Relaxed structures from a DFT study of these cases:
- an O vacancy with added N near the interface of amorphous Al2O3 on amorphous SiO2
- an O vacancy near the interface of amorphous Al2O3 on amorphous SiO2

They can include metastable forms and reference structures, such as a clean host or a free molecule. Learned potentials proposed many of the starting structures, and made any amorphous part.

A periodic cell (Al52NO147Si35, charge +1, net moment 2 μB), relaxed in r2SCAN:
235
Lattice="11 0 0 0 11 0 0 0 24.3453" pbc="T T T"
Al 2.4 8.394 0.027
Al 5.371 0.993 0.123
Al 2.519 2.906 0.125
O 2.89 6.339 0.179
Si 7.138 7.406 0.236
O 4.205 8.695 0.348
O 1.068 1.948 0.37
Si 8.919 5.145 0.403
O 4.092 2.155 0.503
Al 6.02 4.805 0.572
O 2.391 10.283 0.591
Al 0.891 0.208 0.748
Al 10.537 2.8 0.841
O 7.672 4.338 1.138
O 9.467 1.526 1.183
O 6.084 6.532 1.173
Al 9.864 7.757 1.206
O 8.102 8.299 1.24
O 9.561 6.034 1.642
Al 3.845 10.002 1.595
O 5.148 0.183 1.734
O 1.873 7.983 1.681
O 2.661 3.711 1.755
Al 2.401 6.302 1.913
O 5.458 4.104 2.074
Al 4.191 2.943 2.168
O 10.935 3.536 2.403
O 0.628 10.852 2.499
Al 8.517 1.25 2.557
O 10.521 8.519 2.587
Al 7.423 9.078 2.818
O 7.503 10.821 2.781
Al 5.451 6.759 2.905
Al 1.266 9.179 2.855
Al 7.149 4.093 2.985
Al 10.338 5.144 2.982
O 1.21 5.535 2.958
O 5.816 8.447 2.966
O 7.1 2.258 3.102
Al 1.54 3.676 3.176
O 3.704 6.422 3.168
O 3.079 9.856 3.171
Al 5.938 0.849 3.251
O 4.432 1.988 3.629
O 8.777 4.364 3.69
Al 0.33 0.873 3.904
O 1.676 1.984 3.876
O 6.388 5.602 3.936
O 9.599 1.325 3.971
O 8.392 8.386 4.096
O 10.169 6.255 4.33
Al 10.203 7.986 4.31
O 2.768 4.058 4.438
O 0.981 8.546 4.5
Al 3.872 10.271 4.671
O 5.559 10.821 4.683
Al 3.028 5.75 4.752
Al 3.167 2.33 4.977
Al 9.124 5.167 5.328
Al 9.407 2.333 5.412
O 10.896 3.229 5.441
O 0.259 10.891 5.449
O 3.012 0.526 5.598
O 3.558 8.796 5.622
O 4.401 5.701 5.814
Al 6.219 5.927 5.755
Al 7.886 8.205 5.801
O 8.023 6.378 6.038
Al 1.866 8.321 5.957
O 8.376 3.619 6.064
O 1.982 6.579 6.108
Al 6.499 0.016 6.224
O 6.108 7.712 6.168
O 9.858 8.347 6.175
O 7.978 10.02 6.155
Al 9.721 10.387 6.412
Al 1.609 0.149 6.569
O 6.551 1.646 6.645
O 3.52 2.949 6.694
O 10.297 5.427 6.715
O 9.492 1.189 6.751
Al 4.726 8.507 6.891
Al 10.98 3.88 7.03
O 6.094 4.592 7.042
Al 7.104 3.158 7.156
Al 4.32 4.547 7.253
O 1.67 9.511 7.344
O 5.606 9.978 7.274
Al 9.771 6.865 7.561
O 1.263 1.42 7.725
O 1.537 4.217 7.698
Al 1.81 5.938 7.812
O 10.101 10.441 8.208
Al 10.501 1.282 8.317
Al 2.511 2.795 8.255
O 3.516 5.875 8.324
O 10.128 3.067 8.401
O 0.416 6.956 8.433
O 8.645 8.065 8.422
O 3.972 8.758 8.525
O 8.7 5.663 8.748
O 7.356 3.27 8.97
O 4.226 3.618 8.989
Al 2.404 9.394 9.002
Al 5.643 9.602 9.011
Al 8.814 9.657 9.07
Al 8.977 4.025 9.345
Al 7.657 6.936 9.358
O 7.277 10.387 9.381
O 6.176 7.919 9.62
O 5.008 0.124 9.727
Al 5.818 3.657 9.82
O 1.887 2.716 9.947
O 2.395 10.853 9.992
Al 3.69 5.33 10.11
O 10.81 0.972 10.229
O 1.716 5.459 10.163
Al 0.652 6.888 10.203
O 1.869 8.214 10.283
O 5.615 5.304 10.369
Al 6.589 0.67 10.533
N 9.458 9.847 10.837
Al 1.596 1.242 10.855
O 9.774 4.142 10.9
O 8.253 1.184 10.963
O 5.913 2.425 11.109
O 7.758 6.747 11.101
O 3.974 6.855 11.119
O 10.285 7.374 11.131
Al 3.989 10.818 11.132
Al 5.826 6.977 11.222
Si 9.65 0.531 11.319
Al 1.483 3.971 11.265
Si 2.898 7.972 11.604
O 3.292 4.157 11.669
O 3.67 9.303 11.876
O 5.761 10.939 11.962
O 3.059 0.981 12.089
Si 9.02 7.111 12.097
O 0.913 2.373 12.214
O 7.593 3.998 12.249
Si 9.173 4.324 12.399
Si 6.416 2.998 12.612
O 0.86 4.962 12.592
O 1.935 7.383 12.736
O 10.148 0.681 12.824
O 6.012 7.777 12.781
O 9.259 5.811 13.01
O 8.561 8.341 13.043
O 5.287 3.914 13.313
Si 3.677 4.056 13.269
Si 10.799 2.081 13.398
O 9.73 3.257 13.448
Si 6.059 0.274 13.524
O 6.829 1.718 13.514
Si 1.597 5.999 13.558
Si 3.212 1.129 13.729
Si 7.076 8.445 13.785
O 3.097 2.719 14
O 3.038 5.341 14.019
O 6.881 10.044 14.116
O 4.625 0.522 14.215
O 2.088 0.244 14.456
O 0.638 6.435 14.752
O 0.177 1.825 14.928
O 7.105 7.742 15.234
Si 1.058 0.668 15.645
Si 10.971 6.545 16.206
O 0.205 10.42 16.152
O 9.794 5.452 16.433
O 10.337 8.022 16.429
Si 6.89 7.856 16.838
O 1.87 1.308 16.853
O 5.408 7.316 17.197
O 1.149 6.3 17.267
O 7.11 9.433 17.282
Si 10.684 9.361 17.267
O 8.169 1.194 17.609
O 7.803 6.736 17.561
O 1.748 3.76 17.656
Si 8.846 5.525 17.759
O 3.234 8.368 17.909
O 8.203 4.02 17.96
O 9.45 9.979 18.079
Si 7.97 10.597 18.084
Si 1.899 2.245 18.155
Si 1.883 5.259 18.241
O 3.436 5.723 18.246
Si 4.238 7.143 18.27
O 0.74 9.002 18.415
Si 8.018 2.526 18.601
O 3.325 2.024 18.889
O 9.768 6.069 18.981
Si 2.224 9.013 18.988
O 0.765 1.756 19.228
O 6.53 2.288 19.233
O 2.621 10.53 19.28
O 7.283 10.766 19.553
O 1.137 5.238 19.689
O 4.746 7.281 19.822
O 9.061 2.43 19.863
Si 3.341 0.795 19.951
O 4.842 0.397 20.246
Si 6.341 0.953 20.159
Si 10.695 5.738 20.27
O 2.353 8.104 20.325
Si 0.81 1.401 20.831
Si 3.687 7.517 21.039
O 9.756 4.702 21.071
O 2.396 1.236 21.217
Si 9.588 3.136 21.24
O 10.995 0.091 21.283
O 0.013 6.843 21.368
O 0.07 2.592 21.626
O 6.641 1.344 21.668
O 3.398 6.188 21.899
O 4.311 8.625 22.037
O 9.917 8.969 22.131
O 8.557 2.865 22.453
Si 10.12 10.509 22.536
Si 0.024 7.872 22.597
O 8.702 0.249 22.725
Si 7.729 1.525 22.829
O 1.532 8.365 22.907
O 2.505 4.064 23.232
Si 3.446 5.36 23.282
Si 5.066 9.142 23.334
O 5.139 10.714 23.365
O 6.479 8.355 23.497
O 4.974 4.901 23.596
O 8.015 6.218 23.873
O 10.509 7.34 24.039
O 10.843 10.503 23.966
O 6.9 1.729 24.2
O 10.036 4.17 24.221

A periodic cell (Al52NO147Si35, charge +2, net moment 1 μB), relaxed in r2SCAN:
235
Lattice="11 0 0 0 11 0 0 0 24.3453" pbc="T T T"
Al 5.417 1.045 0.043
Al 2.488 2.837 0.058
Si 7.012 7.455 0.238
O 3.818 8.992 0.212
O 0.922 2.036 0.281
O 3.056 6.12 0.331
O 4.137 2.19 0.412
Si 8.782 5.207 0.375
Al 5.894 4.836 0.594
O 2.22 10.772 0.818
Al 10.485 2.893 0.851
Al 0.512 0.48 1.112
O 7.566 4.395 1.145
Al 9.835 7.802 1.134
O 5.991 6.561 1.196
O 8.054 8.325 1.192
O 9.738 1.396 1.399
O 1.739 8.229 1.546
O 9.477 6.079 1.6
Al 3.714 10.204 1.57
O 5.14 0.246 1.686
O 2.602 3.492 1.741
Al 2.358 6.568 1.826
Al 4.17 2.86 2.119
O 5.372 4.103 2.106
O 10.872 3.581 2.442
Al 8.532 1.184 2.64
O 10.462 8.55 2.561
O 1.202 5.595 2.767
Al 7.432 9.04 2.803
O 7.475 10.784 2.757
O 0.491 10.988 2.84
Al 7.079 4.09 2.947
Al 10.339 5.22 2.88
Al 5.389 6.818 2.906
Al 1.19 9.331 2.893
O 7.083 2.242 2.987
O 5.815 8.478 3.004
Al 1.553 3.739 3.104
Al 5.935 0.839 3.206
O 3.631 6.588 3.176
O 3.056 9.914 3.175
O 4.393 1.957 3.643
O 8.684 4.381 3.696
O 6.308 5.63 3.946
O 1.596 2.102 3.966
O 8.381 8.243 4.048
O 9.341 1.175 4.186
Al 0.158 1.108 4.295
O 10.198 6.219 4.296
Al 10.212 7.962 4.266
O 2.773 4.121 4.419
O 0.974 8.561 4.481
Al 3.861 10.343 4.646
Al 3.063 5.802 4.695
O 5.565 10.854 4.701
Al 3.097 2.364 4.968
Al 9.129 5.122 5.247
O 2.967 0.546 5.624
O 3.649 8.844 5.605
O 0.172 10.789 5.621
O 10.758 2.477 5.691
Al 6.161 5.92 5.732
Al 9.02 1.887 5.769
Al 7.923 8.121 5.753
O 4.353 5.791 5.88
O 1.899 6.551 5.91
Al 1.956 8.295 5.871
O 8.052 9.9 6.039
O 8.061 6.276 6.101
Al 6.671 10.971 6.104
O 7.098 1.665 6.213
O 6.17 7.703 6.191
O 9.838 8.194 6.172
O 8.639 3.61 6.317
Al 1.594 0.041 6.592
O 10.45 5.303 6.592
Al 9.765 10.069 6.62
O 3.434 2.959 6.806
O 6.014 4.488 6.908
Al 4.858 8.646 6.855
Al 10.631 3.583 7.014
Al 7.126 3.184 7.118
O 9.338 0.782 7.153
Al 4.201 4.596 7.289
O 1.771 9.396 7.306
O 5.833 10.086 7.345
Al 1.383 5.749 7.427
Al 9.601 6.624 7.485
O 1.228 4.009 7.638
O 1.237 1.195 7.853
Al 2.219 2.68 8.186
O 3.044 5.762 8.215
O 0.25 6.847 8.378
O 10.388 10.001 8.384
Al 10.509 0.995 8.466
O 10.062 2.798 8.54
O 8.623 7.857 8.452
O 4.098 8.854 8.473
O 8.713 5.433 8.702
O 7.261 3.151 8.907
Al 2.491 9.359 8.945
O 4.348 3.957 9.111
Al 5.712 9.626 9.062
Al 7.558 6.675 9.346
Al 8.938 3.809 9.419
Al 9.603 8.882 9.458
O 6.23 8.02 9.596
O 5.168 0.203 9.741
Al 5.926 3.888 9.84
O 1.906 2.647 9.968
Al 3.32 5.233 9.972
O 7.443 10.431 10.009
O 2.466 10.797 9.987
O 6.276 5.557 10.115
Al 0.665 6.844 10.083
O 1.969 8.08 10.12
O 10.775 0.76 10.299
O 1.513 5.345 10.3
N 8.65 10.135 10.509
Al 6.536 1.01 10.686
Al 1.584 1.148 10.876
O 8.223 1.632 10.879
O 9.733 4.138 10.939
O 4.058 6.654 10.948
O 10.306 7.799 10.853
O 7.922 7.014 11.046
Al 5.905 7.102 11.136
Al 4.032 10.808 11.119
Si 9.414 0.634 11.224
O 5.933 2.725 11.21
Al 1.412 3.865 11.384
Si 3.004 7.829 11.438
O 3.852 9.147 11.605
O 3.24 4.136 11.684
O 5.686 0.175 12.031
Si 9.12 7.344 12.036
O 3.014 0.865 12.132
O 0.817 2.259 12.203
Si 9.228 4.456 12.443
O 7.608 4.281 12.505
O 1.98 7.288 12.55
Si 6.445 3.216 12.749
O 6.072 7.893 12.681
O 9.87 0.697 12.757
O 0.881 4.839 12.759
O 9.547 6.01 12.811
O 8.642 8.482 13.063
Si 3.638 4.099 13.286
Si 10.653 2.027 13.374
O 5.247 4.054 13.403
O 9.732 3.329 13.465
Si 6.045 0.415 13.602
O 6.825 1.863 13.569
Si 1.609 6.013 13.565
Si 7.105 8.54 13.735
Si 3.184 1.138 13.769
O 3.056 2.736 13.964
O 3.051 5.399 14.049
O 6.883 10.14 14.069
O 4.614 0.608 14.309
O 2.076 0.252 14.505
O 0.678 6.621 14.705
O 0.058 1.72 14.878
O 7.05 7.73 15.116
Si 0.993 0.649 15.658
O 0.159 10.384 16.134
Si 0.018 6.558 16.184
O 9.84 5.444 16.314
O 10.383 7.999 16.548
Si 6.897 7.827 16.735
O 1.757 1.327 16.872
O 7.204 9.408 17.063
O 1.208 6.218 17.191
O 5.428 7.343 17.197
Si 10.709 9.376 17.326
O 7.816 6.682 17.401
O 8.178 1.174 17.553
Si 8.857 5.475 17.628
O 1.738 3.714 17.812
O 8.191 3.978 17.813
O 3.257 8.38 17.931
Si 7.96 10.559 17.961
O 9.449 9.973 18.118
Si 1.906 2.176 18.229
O 3.47 5.713 18.216
Si 1.918 5.254 18.261
Si 4.26 7.144 18.28
Si 8.103 2.513 18.545
O 0.823 9.18 18.454
O 3.376 1.934 18.858
O 9.755 5.992 18.876
Si 2.296 9.034 19.054
O 0.847 1.598 19.335
O 7.086 10.621 19.314
O 6.731 2.252 19.394
O 2.845 10.465 19.512
O 9.273 2.526 19.684
O 1.159 5.377 19.695
O 4.742 7.242 19.838
Si 3.45 0.845 20.063
Si 6.489 0.845 20.188
Si 10.675 5.813 20.198
O 2.324 8.013 20.307
O 4.946 0.652 20.519
Si 0.919 1.407 20.964
Si 9.633 3.185 21.134
O 9.843 4.756 21.076
Si 3.673 7.497 21.054
O 10.821 7.049 21.2
O 2.515 1.375 21.302
O 0.303 0.064 21.62
O 7.205 0.741 21.608
O 0.056 2.588 21.63
O 4.265 8.717 21.932
O 3.393 6.223 21.981
O 8.451 2.918 22.206
O 9.814 9.111 22.295
Si 10.914 7.91 22.542
Si 7.916 1.516 22.806
O 1.414 8.451 22.844
Si 10.321 10.541 22.8
O 9.196 0.608 23.184
O 2.512 4.026 23.191
Si 3.47 5.314 23.322
Si 4.863 9.247 23.298
O 5.085 10.811 23.276
O 5.024 4.832 23.506
O 6.238 8.422 23.613
O 7.887 6.278 23.85
O 10.437 7.274 23.962
O 6.964 1.744 24.087
O 9.832 4.147 24.208
Al 1.879 9.171 24.331
O 0.04 10.223 24.271

A periodic cell (Al52NO147Si35, charge +1), relaxed in r2SCAN:
235
Lattice="11 0 0 0 11 0 0 0 24.3453" pbc="T T T"
Al 2.41 8.386 0.025
Al 5.383 0.974 0.134
Al 2.533 2.89 0.127
O 2.894 6.328 0.177
Si 7.148 7.385 0.232
O 1.08 1.936 0.375
Si 8.925 5.124 0.4
O 4.217 8.674 0.356
O 4.101 2.132 0.508
Al 6.027 4.786 0.573
O 2.409 10.272 0.596
Al 0.909 0.196 0.747
Al 10.546 2.78 0.843
O 7.679 4.319 1.138
O 9.473 1.511 1.195
O 6.095 6.514 1.175
Al 9.871 7.742 1.208
O 8.11 8.284 1.234
O 9.57 6.016 1.636
Al 3.862 9.98 1.605
O 1.888 7.978 1.682
O 5.16 0.169 1.75
O 2.68 3.696 1.755
Al 2.411 6.298 1.909
O 5.468 4.082 2.077
Al 4.204 2.917 2.172
O 10.948 3.517 2.406
O 0.64 10.844 2.499
Al 8.524 1.23 2.567
O 10.54 8.499 2.588
Al 7.432 9.056 2.813
O 7.51 10.801 2.796
O 1.22 5.522 2.945
Al 5.459 6.75 2.903
Al 1.28 9.172 2.857
Al 7.155 4.074 2.983
Al 10.348 5.125 2.974
O 5.818 8.44 2.957
O 7.107 2.238 3.113
Al 1.559 3.667 3.167
O 3.712 6.415 3.166
O 3.094 9.846 3.182
Al 5.951 0.829 3.271
O 4.444 1.97 3.643
O 8.784 4.349 3.678
Al 0.342 0.876 3.899
O 1.695 1.977 3.87
O 6.395 5.591 3.935
O 9.603 1.3 3.981
O 8.404 8.329 4.068
O 10.19 6.222 4.331
Al 10.227 7.952 4.305
O 2.775 4.054 4.439
O 1.012 8.53 4.501
Al 3.028 5.748 4.747
Al 3.882 10.277 4.678
O 5.574 10.807 4.723
Al 3.174 2.33 4.986
Al 9.124 5.134 5.316
Al 9.402 2.29 5.435
O 0.286 10.882 5.434
O 10.9 3.164 5.466
O 3.028 0.528 5.611
Al 6.22 5.923 5.747
O 3.611 8.819 5.663
O 4.398 5.719 5.812
Al 7.914 8.186 5.777
O 8.359 3.586 6.047
O 8.041 6.356 6.047
Al 1.911 8.318 5.955
O 1.982 6.575 6.103
O 6.133 7.713 6.14
O 9.866 8.321 6.147
O 8.021 10.011 6.081
Al 6.552 10.998 6.241
Al 9.758 10.35 6.367
Al 1.62 0.145 6.572
O 6.553 1.62 6.685
O 3.518 2.957 6.7
O 10.295 5.378 6.704
O 9.481 1.138 6.767
Al 4.802 8.539 6.917
Al 10.979 3.84 7.043
O 6.075 4.588 7.021
Al 7.081 3.157 7.152
Al 4.301 4.567 7.252
O 1.712 9.503 7.337
O 5.811 9.924 7.392
Al 9.735 6.796 7.546
O 1.265 1.423 7.716
O 1.529 4.214 7.707
Al 1.783 5.939 7.807
O 10.222 10.363 8.133
Al 10.507 1.252 8.306
Al 2.506 2.8 8.267
O 3.491 5.899 8.328
O 10.101 3.038 8.397
O 0.379 6.939 8.428
O 8.633 8.033 8.388
O 4.02 8.802 8.542
O 8.694 5.64 8.764
O 7.3 3.303 8.957
O 4.194 3.643 8.994
Al 2.426 9.401 8.996
Al 5.664 9.557 9.11
Al 9.042 9.552 9.06
Al 8.95 3.981 9.363
Al 7.69 6.928 9.415
O 7.513 10.425 9.637
O 5.12 0.142 9.721
O 6.216 7.938 9.673
Al 5.785 3.703 9.822
O 1.848 2.702 9.949
O 2.431 10.885 9.949
Al 3.654 5.35 10.121
O 10.731 0.89 10.16
O 1.692 5.461 10.174
Al 0.623 6.89 10.203
O 1.86 8.219 10.255
O 5.594 5.342 10.364
Al 6.582 0.843 10.603
Al 1.517 1.213 10.831
O 8.201 1.556 10.832
N 8.663 9.993 10.758
O 9.765 4.154 10.898
Si 9.406 0.553 11.135
O 3.965 6.869 11.13
O 10.246 7.423 11.094
Al 4.003 10.87 11.111
O 5.824 2.512 11.15
O 7.75 6.724 11.151
Al 1.449 3.951 11.269
Al 5.827 6.981 11.262
Si 2.885 7.99 11.589
O 3.266 4.164 11.671
O 3.679 9.325 11.804
O 5.754 0.017 11.972
O 3.032 0.987 12.074
Si 9.027 7.128 12.123
O 0.827 2.299 12.184
O 7.551 4.078 12.272
Si 9.155 4.325 12.395
O 9.963 0.611 12.644
Si 6.383 3.07 12.645
O 0.853 4.937 12.606
O 1.904 7.395 12.706
O 5.998 7.825 12.789
O 9.314 5.806 13.001
O 8.571 8.293 13.135
Si 10.654 1.954 13.298
Si 3.636 4.079 13.277
O 9.667 3.202 13.408
O 5.247 3.963 13.361
Si 6.052 0.32 13.543
O 6.814 1.772 13.518
Si 1.565 6.013 13.549
Si 3.184 1.146 13.715
Si 7.075 8.471 13.799
O 3.042 2.735 13.984
O 3.008 5.372 14.023
O 6.873 10.08 14.113
O 4.608 0.569 14.215
O 2.082 0.234 14.441
O 0.603 6.467 14.735
O 0.007 1.622 14.82
O 7.045 7.77 15.248
Si 0.999 0.61 15.595
Si 10.94 6.535 16.196
O 0.26 10.318 16.159
O 9.775 5.429 16.428
O 10.277 7.99 16.462
O 1.743 1.362 16.782
Si 6.861 7.863 16.849
O 1.134 6.298 17.243
O 5.381 7.326 17.212
Si 10.665 9.322 17.289
O 7.094 9.435 17.303
O 8.136 1.201 17.607
O 1.717 3.772 17.647
O 7.775 6.73 17.551
Si 8.821 5.523 17.751
O 3.197 8.361 17.925
O 8.171 4.023 17.958
Si 1.844 2.245 18.111
O 9.443 10.007 18.068
Si 7.955 10.605 18.087
Si 1.859 5.266 18.232
O 3.413 5.722 18.251
Si 4.212 7.143 18.279
O 0.691 8.946 18.461
Si 7.991 2.531 18.599
O 3.286 1.985 18.802
O 9.742 6.071 18.974
Si 2.186 8.994 19.008
O 0.73 1.765 19.209
O 6.508 2.295 19.245
O 2.568 10.519 19.279
O 7.274 10.774 19.559
O 1.115 5.254 19.68
O 4.73 7.278 19.828
Si 3.312 0.795 19.905
O 9.041 2.437 19.855
O 4.813 0.403 20.213
Si 6.317 0.953 20.158
Si 10.673 5.747 20.262
O 2.341 8.098 20.349
Si 0.795 1.413 20.81
Si 3.679 7.508 21.048
O 9.74 4.71 21.068
O 2.388 1.274 21.174
Si 9.565 3.144 21.231
O 0.008 0.09 21.276
O 10.994 6.85 21.363
O 0.043 2.591 21.617
O 6.613 1.322 21.675
O 3.398 6.173 21.902
O 4.306 8.612 22.051
O 9.916 8.978 22.137
O 8.521 2.88 22.437
Si 10.13 10.519 22.53
Si 0.018 7.873 22.596
O 8.716 0.271 22.712
Si 7.718 1.526 22.819
O 1.528 8.358 22.913
O 2.51 4.048 23.236
Si 3.449 5.345 23.284
Si 5.075 9.122 23.341
O 5.153 10.692 23.38
O 6.486 8.331 23.492
O 4.977 4.886 23.601
O 8.021 6.195 23.869
O 10.505 7.335 24.035
O 10.854 10.511 23.96
O 6.904 1.72 24.202
O 10.041 4.146 24.221

A periodic cell (Al52NO147Si35, charge +2, net moment 1 μB), relaxed in r2SCAN:
235
Lattice="11 0 0 0 11 0 0 0 24.3453" pbc="T T T"
Al 2.415 8.376 0.033
Al 5.356 0.995 0.126
Al 2.502 2.905 0.123
O 2.885 6.34 0.177
Si 7.117 7.404 0.238
O 1.053 1.938 0.368
Si 8.889 5.139 0.393
O 4.215 8.69 0.355
O 4.07 2.152 0.503
Al 5.996 4.804 0.563
O 2.4 10.271 0.591
Al 0.908 0.194 0.752
Al 10.522 2.789 0.822
O 7.649 4.334 1.135
O 9.444 1.527 1.194
O 6.059 6.529 1.172
Al 9.84 7.765 1.21
O 8.08 8.293 1.248
O 9.552 6.033 1.618
Al 3.852 9.993 1.605
O 5.143 0.19 1.739
O 1.864 7.969 1.681
O 2.631 3.701 1.764
Al 2.391 6.288 1.913
O 5.433 4.097 2.064
Al 4.167 2.936 2.168
O 10.902 3.523 2.395
O 0.629 10.834 2.497
Al 8.504 1.242 2.578
O 10.517 8.507 2.593
Al 7.404 9.072 2.832
O 7.492 10.817 2.793
O 1.161 5.516 2.915
Al 5.426 6.755 2.908
Al 1.272 9.16 2.864
Al 7.111 4.092 2.975
Al 10.326 5.146 2.952
O 5.795 8.443 2.971
O 7.095 2.263 3.112
Al 1.513 3.659 3.193
O 3.678 6.405 3.183
O 3.076 9.841 3.176
Al 5.924 0.853 3.264
O 4.419 1.993 3.633
O 8.755 4.41 3.664
Al 0.328 0.841 3.908
O 1.653 1.976 3.89
O 6.373 5.59 3.926
O 9.603 1.323 3.975
O 8.386 8.367 4.097
O 10.161 6.244 4.32
Al 10.198 7.992 4.32
O 2.732 4.06 4.449
O 0.985 8.516 4.507
Al 3.87 10.253 4.682
O 5.552 10.816 4.685
Al 3.036 5.74 4.791
Al 3.161 2.324 4.987
Al 9.134 5.141 5.347
Al 9.415 2.307 5.434
O 10.864 3.276 5.416
O 0.258 10.868 5.45
O 3.005 0.515 5.592
O 3.562 8.779 5.631
O 4.419 5.676 5.817
Al 6.229 5.915 5.76
Al 7.886 8.19 5.812
O 8.37 3.599 6.036
O 8.023 6.359 6.013
Al 1.869 8.305 5.974
O 1.994 6.564 6.139
O 7.987 10.011 6.144
Al 6.505 0.003 6.224
O 6.112 7.697 6.177
O 9.86 8.332 6.175
Al 9.725 10.371 6.431
Al 1.61 0.135 6.575
O 6.574 1.635 6.629
O 3.536 2.936 6.69
O 10.303 5.431 6.714
O 9.514 1.178 6.764
Al 4.732 8.496 6.905
Al 0.002 3.884 7.029
O 6.112 4.58 7.043
Al 7.113 3.144 7.159
Al 4.341 4.529 7.265
O 5.617 9.967 7.276
O 1.673 9.504 7.35
Al 9.793 6.867 7.585
O 1.268 1.421 7.715
O 1.561 4.209 7.686
Al 1.838 5.927 7.87
O 10.11 10.431 8.221
Al 10.517 1.277 8.336
Al 2.53 2.783 8.257
O 3.557 5.867 8.329
O 10.139 3.07 8.389
O 0.426 6.956 8.444
O 8.652 8.064 8.421
O 3.977 8.759 8.532
O 8.713 5.661 8.741
O 7.373 3.263 8.966
O 4.247 3.6 8.983
Al 2.413 9.398 9.012
Al 5.653 9.602 9.018
Al 8.826 9.649 9.095
Al 8.99 4.023 9.346
Al 7.661 6.93 9.355
O 7.288 10.382 9.387
O 6.182 7.915 9.615
O 5.023 0.13 9.725
Al 5.835 3.651 9.823
O 1.895 2.716 9.941
O 2.406 10.862 9.989
Al 3.718 5.33 10.118
O 1.736 5.463 10.121
O 10.823 0.976 10.233
Al 0.664 6.892 10.219
O 1.881 8.215 10.289
O 5.632 5.301 10.366
Al 6.604 0.671 10.538
Al 1.61 1.247 10.863
O 9.79 4.147 10.897
N 9.473 9.849 10.856
O 8.269 1.185 10.961
O 5.928 2.425 11.112
O 7.768 6.75 11.098
O 3.987 6.854 11.125
O 10.291 7.385 11.129
Al 4.006 10.829 11.133
Al 5.839 6.98 11.224
Si 9.665 0.536 11.327
Al 1.493 3.977 11.25
Si 2.917 7.979 11.608
O 3.3 4.164 11.66
O 3.694 9.308 11.865
O 5.774 10.946 11.966
O 3.068 0.983 12.091
Si 9.027 7.119 12.097
O 0.928 2.39 12.213
O 7.609 3.999 12.244
Si 9.186 4.332 12.397
Si 6.43 3.003 12.614
O 0.868 5.001 12.55
O 1.952 7.403 12.744
O 10.167 0.695 12.829
O 6.022 7.785 12.778
O 9.268 5.819 13.008
O 8.569 8.351 13.039
O 5.298 3.925 13.304
Si 3.688 4.061 13.263
Si 10.816 2.096 13.4
Si 6.072 0.281 13.528
O 6.841 1.726 13.519
O 9.751 3.276 13.451
Si 1.604 6.012 13.546
Si 3.226 1.134 13.732
Si 7.084 8.454 13.782
O 3.11 2.725 13.996
O 3.038 5.342 14.01
O 6.892 10.051 14.12
O 4.637 0.528 14.218
O 2.101 0.251 14.461
O 0.638 6.431 14.741
O 0.195 1.841 14.93
O 7.11 7.744 15.228
Si 1.066 0.674 15.643
O 0.209 10.427 16.145
Si 10.967 6.55 16.191
O 9.79 5.457 16.422
O 10.333 8.027 16.418
Si 6.889 7.864 16.827
O 1.869 1.306 16.865
O 5.407 7.331 17.195
O 1.14 6.309 17.261
O 7.109 9.44 17.274
Si 10.684 9.366 17.253
O 8.161 1.199 17.6
O 7.798 6.744 17.558
O 1.754 3.771 17.653
Si 8.835 5.527 17.74
O 8.188 4.024 17.942
O 3.237 8.388 17.916
O 9.452 9.988 18.07
Si 7.971 10.6 18.071
Si 1.904 2.257 18.151
Si 1.885 5.272 18.228
O 3.435 5.74 18.239
Si 4.239 7.157 18.268
O 0.733 9.002 18.409
Si 8.008 2.533 18.581
O 3.325 2.031 18.895
O 9.751 6.054 18.978
Si 2.215 9.021 18.988
O 0.764 1.787 19.235
O 6.526 2.289 19.229
O 2.593 10.541 19.298
O 7.287 10.768 19.545
O 1.142 5.258 19.683
O 9.055 2.453 19.848
O 4.741 7.289 19.825
Si 3.337 0.8 19.952
Si 6.334 0.947 20.142
O 4.836 0.387 20.24
Si 10.699 5.749 20.252
O 2.342 8.112 20.328
Si 0.817 1.421 20.827
Si 3.678 7.52 21.035
O 9.78 4.711 21.08
O 2.396 1.251 21.225
Si 9.575 3.147 21.226
O 10.986 0.117 21.29
O 10.992 6.868 21.349
O 0.048 2.588 21.64
O 6.63 1.345 21.655
O 3.377 6.19 21.894
O 4.293 8.622 22.049
O 9.923 8.999 22.115
O 8.529 2.883 22.431
Si 10.116 10.541 22.544
Si 0.018 7.881 22.586
O 8.697 0.274 22.734
Si 7.707 1.541 22.82
O 1.519 8.359 22.924
O 2.475 4.07 23.237
Si 3.429 5.357 23.273
Si 5.063 9.143 23.334
O 5.14 10.715 23.366
O 6.478 8.358 23.491
O 4.954 4.891 23.585
O 7.988 6.212 23.868
O 10.451 7.377 24.015
O 10.832 10.513 23.974
O 6.88 1.746 24.19
O 10.007 4.158 24.211
